Relaxed structures: Hf3As2S3

One point defect at a time was put into Hf3As2S3: As-on-S antisite; As vacancy; Hf vacancy. The perfect cell has 24 atoms. Its lattice was held, and the atoms relaxed.

Hf3As2S3 (P-62m), relaxed in r2SCAN:
{"group": "P-62m", "cell": {"a": 7.155, "c": 3.696}, "sites": [["As", "2c", "1/3", "2/3", 0], ["Hf", "3g", 0, 0.6033, 0.5], ["S", "3g", 0, 0.2526, 0.5]]}

A neutral As-on-S antisite in Hf3As2S3 (P-62m), 24-atom cell, relaxed in r2SCAN:
24
Lattice="7.155 0 3.6961 -3.5775 6.1964 3.6961 -3.5775 -6.1964 3.6961" pbc="T T T"
Hf 2.887 -0.06 1.827
Hf -1.495 2.471 1.827
Hf -1.414 -2.448 1.86
S 0.908 -1.562 1.986
S -1.807 0.005 1.986
As -0.029 -4.113 3.737
As -3.548 -2.082 3.737
As 3.602 -2.054 3.731
As -3.58 2.093 3.731
As 3.527 2.052 3.681
As 0.013 4.081 3.681
As -2.725 -4.72 5.092
Hf 2.848 0.02 5.534
S 0.902 1.563 5.513
Hf -1.407 2.477 5.534
Hf 2.151 -3.742 5.567
Hf -1.4 -2.425 5.586
S 0.929 -1.554 5.597
Hf -4.316 -0.008 5.567
S -1.811 0.027 5.597
Hf 2.158 3.738 5.569
S 0.917 1.588 9.141
S 0.884 -1.539 9.25
S -1.774 -0.004 9.25

A neutral As-on-S antisite in Hf3As2S3 (P-62m), 24-atom cell, relaxed in PBEsol:
24
Lattice="7.1033 0 3.6228 -3.5517 6.1517 3.6228 -3.5517 -6.1517 3.6228" pbc="T T T"
Hf -1.387 -2.402 1.83
Hf 2.875 -0.045 1.786
Hf -1.477 2.467 1.786
S 0.911 -1.527 1.997
S -1.778 0.025 1.997
As 3.48 2.025 3.604
As 0.013 4.026 3.604
As -0.002 -4.087 3.657
As -3.538 -2.045 3.657
As 3.585 -2.033 3.665
As -3.553 2.088 3.665
As -2.739 -4.745 4.8
Hf 2.825 0.019 5.436
Hf -1.396 2.456 5.436
Hf 2.132 -3.718 5.471
Hf -1.406 -2.435 5.457
S 0.904 -1.545 5.475
Hf -4.286 -0.013 5.471
S -1.79 0.011 5.475
S 0.886 1.535 5.476
Hf 2.141 3.708 5.462
S 0.867 -1.511 9.045
S -1.742 -0.004 9.045
S 0.923 1.599 9.01

A neutral As vacancy in Hf3As2S3 (P-62m), 24-atom cell, relaxed in r2SCAN:
{"group": "R3", "cell": {"a": 12.393, "c": 11.088}, "sites": [["As", "3a", 0, 0, 0.6642], ["As", "3a", 0, 0, 0.9967], ["As", "9b", 0.0154, 0.3403, 0.9993], ["Hf", "9b", 0.1921, 0.4523, 0.1882], ["Hf", "9b", 0.1934, 0.4605, 0.8109], ["Hf", "9b", 0.1985, 0.4633, 0.497], ["S", "9b", 0.0744, 0.8426, 0.1933], ["S", "9b", 0.0812, 0.8437, 0.4907], ["S", "9b", 0.0815, 0.8343, 0.8225]]}

A neutral As vacancy in Hf3As2S3 (P-62m), 24-atom cell, relaxed in PBEsol:
{"group": "R3", "cell": {"a": 12.303, "c": 10.868}, "sites": [["As", "3a", 0, 0, 0.6639], ["As", "3a", 0, 0, 0.9983], ["As", "9b", 0.0134, 0.34, 0.9994], ["Hf", "9b", 0.1941, 0.4539, 0.1842], ["Hf", "9b", 0.1942, 0.4608, 0.8153], ["Hf", "9b", 0.199, 0.463, 0.498], ["S", "9b", 0.0757, 0.8393, 0.1898], ["S", "9b", 0.0816, 0.834, 0.8233], ["S", "9b", 0.0821, 0.842, 0.4915]]}

A neutral Hf vacancy in Hf3As2S3 (P-62m), 24-atom cell, relaxed in r2SCAN:
23
Lattice="7.155 0 3.6961 -3.5775 6.1964 3.6961 -3.5775 -6.1964 3.6961" pbc="T T T"
Hf -1.45 -2.512 1.69
Hf 2.754 0.044 1.876
Hf -1.339 2.407 1.876
S 0.828 -1.507 2.144
S -1.719 -0.037 2.144
S -2.55 -4.417 5.102
S 0.864 1.496 5.288
Hf 2.121 3.674 5.319
Hf 2.993 0.175 5.449
Hf -1.345 2.679 5.449
Hf 2.126 -3.894 5.486
Hf -4.436 -0.106 5.486
S 1.305 -1.533 6.051
S -1.98 0.364 6.051
As 0.039 -4.117 7.328
As 3.261 -2.125 7.27
As -3.585 -2.025 7.328
As -3.471 1.761 7.27
As 3.568 2.071 7.374
As 0.01 4.126 7.374
S 0.865 1.498 8.991
S 0.838 -1.659 9.434
S -1.856 -0.104 9.434

A neutral Hf vacancy in Hf3As2S3 (P-62m), 24-atom cell, relaxed in PBEsol:
23
Lattice="7.1033 0 3.6228 -3.5517 6.1517 3.6228 -3.5517 -6.1517 3.6228" pbc="T T T"
Hf -1.442 -2.498 1.697
Hf 2.738 0.033 1.839
Hf -1.34 2.388 1.839
S 0.815 -1.48 2.118
S -1.689 -0.034 2.118
S -2.522 -4.369 4.971
S 0.849 1.47 5.176
Hf 2.97 0.169 5.346
Hf -1.339 2.657 5.346
Hf 2.102 3.641 5.252
Hf 2.107 -3.868 5.355
Hf -4.403 -0.109 5.355
S 1.284 -1.524 5.925
S -1.962 0.35 5.925
As 3.285 -2.136 7.131
As -3.493 1.776 7.131
As 0.033 -4.065 7.168
As -3.537 -2.004 7.168
As 3.552 2.064 7.236
As 0.012 4.108 7.236
S 0.849 1.47 8.756
S 0.825 -1.645 9.26
S -1.837 -0.108 9.26
